Relaxed structures: F-43m CdTe(111)B on R-3m B6O(0001)

4 cells of CdTe(111)B on 3 of B6O(0001), with [1-10] along [1-100]; the film is strained by +0.8% and +0.8% in the plane and −0.6% along its normal. The learned potential PET-MAD placed the film on the substrate, for up to three pairs of terminations. DFT then relaxed up to 6 Å on each side of the interface, with the rest of the substrate held and the rest of the film rigid, and the same atoms of each slab alone.

The interface (144 B, 24 Cd, 24 O and 24 Te atoms), relaxed in r2SCAN+rVV10:
216
Lattice="0 9.3058 0 -8.0591 -4.6529 0 0 0 51.84" pbc="T T F"
B -6.19 -3.572 6.775
B -5.372 -2.159 6.776
B -7.245 1.081 6.774
B -3.503 1.081 6.775
B -1.873 1.081 6.774
B -2.686 2.494 6.776
B -4.559 5.734 6.774
B -0.817 5.734 6.775
B 0.001 7.147 6.776
O -2.686 -1.55 7.52
O -5.372 3.103 7.52
O 0.001 3.103 7.52
B -6.801 -2.275 7.733
B -3.942 -2.275 7.728
B -2.686 -0.099 7.729
B -6.628 2.378 7.728
B -4.114 2.378 7.733
B -1.255 2.378 7.728
B -5.372 4.554 7.729
B 0 4.554 7.729
B -1.428 7.03 7.733
B -6.802 -3.925 8.39
B -5.373 -1.45 8.39
B -6.628 0.726 8.387
B -4.115 0.728 8.39
B -1.255 0.726 8.387
B -2.687 3.203 8.39
B -3.941 5.379 8.387
B -1.429 5.381 8.39
B 0 7.856 8.39
O -5.372 0.001 8.68
O 0 0.001 8.68
O -2.686 4.654 8.68
B -6.254 -2.591 9.422
B -4.49 -2.591 9.421
B -8.058 0.533 9.422
B -2.685 0.533 9.422
B -7.177 2.062 9.421
B -3.568 2.061 9.422
B -1.804 2.062 9.421
B -5.371 5.186 9.422
B -0.882 6.714 9.422
B -7.169 -2.065 10.73
B -3.576 -2.065 10.73
B -2.686 -0.523 10.73
B -6.263 2.588 10.73
B -4.483 2.588 10.73
B -0.89 2.588 10.73
B -5.373 4.13 10.73
B 0 4.13 10.73
B -1.796 7.241 10.73
O -5.373 0 11.561
O 0 0 11.561
O -2.686 4.653 11.561
B -6.647 -0.736 11.787
B -4.098 -0.736 11.787
B -1.275 -0.736 11.787
B -5.373 1.472 11.787
B 0 1.472 11.787
B -6.784 3.917 11.787
B -3.961 3.917 11.787
B -1.412 3.917 11.787
B -2.686 6.125 11.787
B -6.647 -2.366 12.434
B -4.098 -2.366 12.434
B -2.686 0.079 12.434
B -6.784 2.287 12.434
B -3.961 2.287 12.434
B -1.412 2.287 12.434
B -5.373 4.732 12.434
B 0 4.732 12.434
B -1.275 6.94 12.434
O -5.373 -3.102 12.661
O -2.686 1.551 12.661
O 0 6.204 12.661
B -7.169 -1.037 13.492
B -3.576 -1.037 13.492
B -1.796 -1.037 13.492
B -5.373 2.074 13.492
B 0 2.074 13.492
B -6.263 3.616 13.492
B -4.483 3.616 13.492
B -0.89 3.616 13.492
B -2.686 6.727 13.492
B -6.263 -0.514 14.816
B -4.483 -0.514 14.816
B -0.89 -0.514 14.816
B -5.373 1.028 14.816
B 0 1.028 14.816
B -7.169 4.139 14.816
B -3.576 4.139 14.816
B -1.796 4.139 14.816
B -2.686 5.681 14.816
O -5.373 -3.102 15.647
O -2.686 1.551 15.647
O 0 6.204 15.647
B -6.647 -3.838 15.874
B -5.373 -1.63 15.874
B -6.784 0.815 15.874
B -3.961 0.815 15.874
B -1.412 0.815 15.874
B -2.686 3.023 15.874
B -4.098 5.468 15.874
B -1.275 5.468 15.874
B 0 7.676 15.874
B -6.784 -0.815 16.52
B -3.961 -0.815 16.52
B -1.412 -0.815 16.52
B -5.373 1.63 16.52
B 0 1.63 16.52
B -6.647 3.838 16.52
B -4.098 3.838 16.52
B -1.275 3.838 16.52
B -2.686 6.283 16.52
O -2.686 -1.551 16.747
O -5.373 3.102 16.747
O 0 3.102 16.747
B -5.369 -1.031 17.564
B -6.268 0.513 17.563
B -4.481 0.519 17.562
B -0.883 0.52 17.584
B -2.676 3.628 17.588
B -7.166 5.158 17.584
B -3.58 5.156 17.591
B -1.805 5.174 17.589
B -0.009 8.28 17.583
B -5.369 -2.099 18.867
B -7.194 1.046 18.865
B -1.786 1.041 18.921
B -3.558 1.053 18.863
B -2.673 2.592 18.933
B -6.266 5.677 18.923
B -4.48 5.669 18.939
B -0.91 5.696 18.933
B -0.01 7.24 18.919
O -5.366 3.136 19.731
O -0.034 3.093 19.729
O -2.664 7.729 19.731
B -6.807 -2.27 19.912
B -2.692 -0.106 19.911
B -6.625 2.376 19.911
B -4.101 2.381 19.934
B -0.013 4.564 19.934
B -3.949 7.012 19.939
B -1.305 2.342 20.056
B -5.381 4.609 20.063
B -1.378 7.005 20.055
B -5.376 -1.442 20.492
B -6.623 0.724 20.488
B -4.123 0.721 20.486
B -6.799 -3.866 20.652
O -5.374 0.001 20.685
B -1.313 0.697 20.651
B -8.01 3.168 20.652
B -2.707 3.158 20.702
B -3.974 5.412 20.71
B -1.386 5.384 20.701
O -0.001 0 20.878
O -2.688 4.654 20.945
B -4.519 -2.478 21.613
B -6.269 -2.441 21.591
B -7.947 0.501 21.608
B -2.815 0.45 21.587
B -7.041 1.995 21.589
B -3.654 1.978 21.601
B -1.923 1.932 21.754
B -5.435 5.349 21.77
B -0.716 6.677 21.754
Te -3.362 -1.201 23.128
Te -7.415 -1.137 23.116
Te -5.348 2.337 23.138
Cd -6.427 4.861 23.941
Cd -1.1 1.352 23.963
Cd -0.606 7.678 23.977
Cd -5.377 0.015 24.628
Te -1.488 2.336 26.681
Te -5.41 4.784 26.674
Te -1.338 6.965 26.704
Te -5.434 0.029 27.303
Cd -6.775 2.539 27.749
Cd -2.744 4.695 27.731
Cd -6.924 -2.391 27.758
Cd -2.595 -0.032 27.76
Te -6.776 -2.293 30.578
Te -2.746 0.033 30.578
Te -6.776 2.36 30.578
Te -2.746 4.686 30.578
Cd -4.09 -2.294 31.489
Cd -0.061 0.032 31.489
Cd -4.09 2.359 31.489
Cd -0.061 4.685 31.489
Te -4.089 -2.293 34.322
Te -0.06 0.033 34.322
Te -4.089 2.36 34.322
Te -0.06 4.686 34.322
Cd -5.434 0.032 35.234
Cd -1.404 2.359 35.234
Cd -5.434 4.685 35.234
Cd -1.404 7.011 35.234
Te -5.432 0.033 38.068
Te -1.403 2.36 38.068
Te -5.432 4.686 38.068
Te -1.403 7.013 38.068
Cd -6.777 -2.294 38.979
Cd -2.747 0.032 38.979
Cd -6.777 2.359 38.979
Cd -2.747 4.685 38.979
Te -2.892 -0.228 41.669
Te -6.988 -2.371 41.826
Te -2.711 4.469 41.828
Cd -4.257 6.734 41.93
Cd -8.004 0.235 42.147
Te -6.624 2.622 42.11
Cd -0.457 0.102 43.141
Cd -3.818 2.051 43.135
Te -1.891 1.51 45.079

The strained slab of F-43m CdTe(111)B alone (24 Cd and 24 Te atoms), relaxed in r2SCAN+rVV10:
48
Lattice="0 9.3058 0 -8.0591 -4.6529 0 0 0 35.84" pbc="T T F"
Te -4.083 -2.28 6.822
Te -8.006 -0.018 6.822
Te -4.091 2.238 6.822
Cd -5.394 -0.021 7.99
Cd -1.679 2.85 8.025
Cd -4.768 4.634 8.022
Cd -1.673 6.421 8.031
Te -5.393 -0.019 10.811
Te -1.355 2.294 10.774
Te -5.409 4.633 10.771
Te -1.354 6.976 10.778
Cd -6.724 -2.327 11.692
Cd -2.726 -0.014 11.691
Cd -6.723 2.292 11.693
Cd -2.706 4.638 11.704
Te -6.722 -2.344 14.521
Te -2.693 -0.017 14.521
Te -6.722 2.309 14.521
Te -2.693 4.636 14.521
Cd -4.037 2.308 15.432
Cd -0.008 4.635 15.432
Cd -4.037 6.961 15.432
Cd -0.008 9.288 15.432
Te -4.036 2.309 18.266
Te -0.006 4.636 18.266
Te -4.036 6.962 18.266
Te -0.006 9.289 18.266
Cd -5.381 -0.018 19.177
Cd -1.351 2.308 19.177
Cd -5.381 4.635 19.177
Cd -1.351 6.961 19.177
Te -5.379 -0.017 22.011
Te -1.35 2.309 22.011
Te -5.379 4.636 22.011
Te -1.35 6.962 22.011
Cd -6.724 -2.345 22.922
Cd -2.694 -0.018 22.922
Cd -6.724 2.308 22.922
Cd -2.694 4.635 22.922
Te -2.838 -0.278 25.613
Te -6.935 -2.421 25.77
Te -2.657 4.419 25.771
Cd -4.204 6.683 25.874
Cd -7.95 0.184 26.091
Te -6.571 2.571 26.054
Cd -0.404 0.051 27.085
Cd -3.765 2.001 27.078
Te -1.837 1.459 29.023

The interface (144 B, 24 Cd, 24 O and 24 Te atoms), relaxed in r2SCAN+rVV10:
216
Lattice="0 9.3058 0 -8.0591 -4.6529 0 0 0 50.4" pbc="T T F"
B -6.19 -3.572 7.071
B -5.372 -2.159 7.072
B -7.245 1.081 7.07
B -3.503 1.081 7.071
B -1.873 1.081 7.07
B -2.686 2.494 7.072
B -4.559 5.734 7.07
B -0.817 5.734 7.071
B 0.001 7.147 7.072
O -2.686 -1.55 7.817
O -5.372 3.103 7.817
O 0.001 3.103 7.817
B -6.801 -2.275 8.03
B -3.942 -2.275 8.024
B -2.686 -0.099 8.026
B -6.628 2.378 8.024
B -4.114 2.378 8.03
B -1.255 2.378 8.024
B -5.372 4.554 8.026
B 0 4.554 8.026
B -1.428 7.03 8.03
B -6.802 -3.925 8.687
B -5.373 -1.45 8.687
B -6.628 0.726 8.683
B -4.115 0.728 8.687
B -1.255 0.726 8.683
B -2.687 3.203 8.687
B -3.941 5.379 8.683
B -1.429 5.381 8.687
B 0 7.856 8.687
O -5.372 0.001 8.976
O 0 0.001 8.976
O -2.686 4.654 8.976
B -6.254 -2.591 9.719
B -4.49 -2.591 9.717
B -8.058 0.533 9.719
B -2.685 0.533 9.719
B -7.177 2.062 9.717
B -3.568 2.061 9.719
B -1.804 2.062 9.717
B -5.371 5.186 9.719
B -0.882 6.714 9.719
B -7.169 -2.065 11.026
B -3.576 -2.065 11.026
B -2.686 -0.523 11.026
B -6.263 2.588 11.026
B -4.483 2.588 11.026
B -0.89 2.588 11.026
B -5.373 4.13 11.026
B 0 4.13 11.026
B -1.796 7.241 11.026
O -5.373 0 11.857
O 0 0 11.857
O -2.686 4.653 11.857
B -6.647 -0.736 12.084
B -4.098 -0.736 12.084
B -1.275 -0.736 12.084
B -5.373 1.472 12.084
B 0 1.472 12.084
B -6.784 3.917 12.084
B -3.961 3.917 12.084
B -1.412 3.917 12.084
B -2.686 6.125 12.084
B -6.647 -2.366 12.73
B -4.098 -2.366 12.73
B -2.686 0.079 12.73
B -6.784 2.287 12.73
B -3.961 2.287 12.73
B -1.412 2.287 12.73
B -5.373 4.732 12.73
B 0 4.732 12.73
B -1.275 6.94 12.73
O -5.373 -3.102 12.957
O -2.686 1.551 12.957
O 0 6.204 12.957
B -7.169 -1.037 13.788
B -3.576 -1.037 13.788
B -1.796 -1.037 13.788
B -5.373 2.074 13.788
B 0 2.074 13.788
B -6.263 3.616 13.788
B -4.483 3.616 13.788
B -0.89 3.616 13.788
B -2.686 6.727 13.788
B -6.263 -0.514 15.113
B -4.483 -0.514 15.113
B -0.89 -0.514 15.113
B -5.373 1.028 15.113
B 0 1.028 15.113
B -7.169 4.139 15.113
B -3.576 4.139 15.113
B -1.796 4.139 15.113
B -2.686 5.681 15.113
O -5.373 -3.102 15.944
O -2.686 1.551 15.944
O 0 6.204 15.944
B -6.647 -3.838 16.171
B -5.373 -1.63 16.171
B -6.784 0.815 16.171
B -3.961 0.815 16.171
B -1.412 0.815 16.171
B -2.686 3.023 16.171
B -4.098 5.468 16.171
B -1.275 5.468 16.171
B 0 7.676 16.171
B -6.784 -0.815 16.817
B -3.961 -0.815 16.817
B -1.412 -0.815 16.817
B -5.373 1.63 16.817
B 0 1.63 16.817
B -6.647 3.838 16.817
B -4.098 3.838 16.817
B -1.275 3.838 16.817
B -2.686 6.283 16.817
O -2.686 -1.551 17.044
O -5.373 3.102 17.044
O 0 3.102 17.044
B -7.177 -4.134 17.891
B -5.385 -1.027 17.882
B -6.257 0.52 17.89
B -4.483 0.511 17.869
B -0.893 0.512 17.87
B -8.05 3.627 17.879
B -2.688 3.629 17.875
B -3.584 5.17 17.858
B -1.792 5.169 17.856
B -6.284 -3.614 19.242
B -5.403 -2.074 19.218
B -7.155 1.044 19.238
B -3.584 1.042 19.19
B -1.797 1.042 19.192
B -8.038 2.583 19.214
B -2.691 2.57 19.192
B -4.508 5.691 19.167
B -0.871 5.696 19.16
O -2.695 -1.538 19.907
O -8.056 -1.553 20.072
O -5.384 3.099 20.064
B -3.956 -2.28 20.178
B -2.693 -0.081 20.209
B -1.432 7.032 20.171
B -4.107 2.349 20.273
B -6.651 2.378 20.349
B -1.277 2.35 20.274
B -5.364 4.582 20.276
B -0.015 4.59 20.268
B -6.791 -2.28 20.352
B -3.934 5.387 20.823
B -1.45 5.393 20.81
B -5.359 -1.459 20.932
B -4.118 0.729 20.907
B -1.267 0.73 20.911
B -2.693 3.135 20.901
B -0.026 7.854 20.926
B -6.698 0.745 21.004
O -2.689 4.631 21.038
B -6.739 5.386 21.004
O -5.395 0.001 21.176
O -8.049 4.656 21.173
B -2.697 0.488 21.902
B -5.235 5.173 21.948
B -0.135 5.202 21.922
B -4.367 6.719 21.862
B -1.016 6.727 21.857
B -3.567 2.02 21.956
B -1.822 2.018 21.956
B -6.102 -2.629 22.086
B -7.34 2.059 22.088
Te -2.697 7.733 23.171
Cd -0.919 3.645 23.363
Cd -4.57 3.528 23.453
Te -6.616 -2.158 24.254
Te -6.944 2.398 24.299
Cd -0.259 0.095 25.243
Te -2.623 4.308 25.387
Cd -4.399 6.388 25.697
Cd -2.602 1.425 25.858
Te -8.005 -0.332 28.2
Te -7.984 4.342 28.165
Te -4.011 1.947 28.289
Te -4.007 6.694 28.386
Cd -5.331 -0.323 29.194
Cd -1.302 2.004 29.194
Cd -5.331 4.33 29.194
Cd -1.302 6.657 29.194
Te -5.33 -0.322 32.028
Te -1.3 2.005 32.028
Te -5.33 4.331 32.028
Te -1.3 6.658 32.028
Cd -6.674 -2.649 32.939
Cd -2.645 -0.323 32.939
Cd -6.674 2.004 32.939
Cd -2.645 4.33 32.939
Te -6.673 -2.648 35.773
Te -2.643 -0.322 35.773
Te -6.673 2.005 35.773
Te -2.643 4.331 35.773
Cd -8.017 -0.323 36.684
Cd -3.988 2.004 36.684
Cd -8.017 4.33 36.684
Cd -3.988 6.657 36.684
Te -8.016 -0.321 39.518
Te -3.987 2.005 39.518
Te -8.016 4.331 39.518
Te -3.987 6.658 39.518
Cd -5.329 -0.322 40.409
Cd -1.307 2.017 40.458
Cd -5.314 4.331 40.46
Cd -1.306 6.644 40.459
Cd -6.78 -2.825 43.304
Te -5.322 -0.314 43.267
Cd -2.417 -0.314 43.304
Cd -6.776 2.197 43.304
Te -1.44 2.258 43.288
Te -5.048 4.34 43.289
Te -1.433 6.423 43.29

The strained slab of F-43m CdTe(111)B alone (24 Cd and 24 Te atoms), relaxed in r2SCAN+rVV10:
48
Lattice="0 9.3058 0 -8.0591 -4.6529 0 0 0 33.6" pbc="T T F"
Cd -5.514 4.359 6.9
Te -2.844 -0.305 7.685
Te -6.829 -2.705 7.917
Te -6.825 2.104 7.902
Te -2.921 4.348 7.927
Cd -0.14 4.361 8.696
Cd -4.084 1.854 8.934
Cd -4.086 6.848 8.936
Cd -0.352 9.007 8.931
Te -0.151 4.348 11.553
Te -4.18 2.02 11.734
Te -4.178 6.678 11.736
Te -0.153 9.001 11.732
Cd -5.522 -0.302 12.589
Cd -1.492 2.024 12.589
Cd -5.522 4.351 12.589
Cd -1.492 6.677 12.589
Te -5.521 -0.301 15.422
Te -1.491 2.025 15.422
Te -5.521 4.352 15.422
Te -1.491 6.678 15.422
Cd -6.865 -2.629 16.334
Cd -2.836 -0.302 16.334
Cd -6.865 2.024 16.334
Cd -2.836 4.351 16.334
Te -6.864 -2.627 19.167
Te -2.834 -0.301 19.167
Te -6.864 2.025 19.167
Te -2.834 4.352 19.167
Cd -4.179 2.024 20.078
Cd -0.149 4.351 20.078
Cd -4.179 6.677 20.078
Cd -0.149 9.004 20.078
Te -4.178 2.025 22.912
Te -0.148 4.352 22.912
Te -4.178 6.678 22.912
Te -0.148 9.005 22.912
Cd -5.52 -0.302 23.804
Cd -1.498 2.037 23.852
Cd -5.505 4.351 23.855
Cd -1.497 6.665 23.854
Cd -6.971 -2.804 26.699
Te -5.513 -0.294 26.662
Cd -2.608 -0.294 26.699
Cd -6.966 2.217 26.699
Te -1.631 2.279 26.683
Te -5.239 4.361 26.683
Te -1.624 6.443 26.684
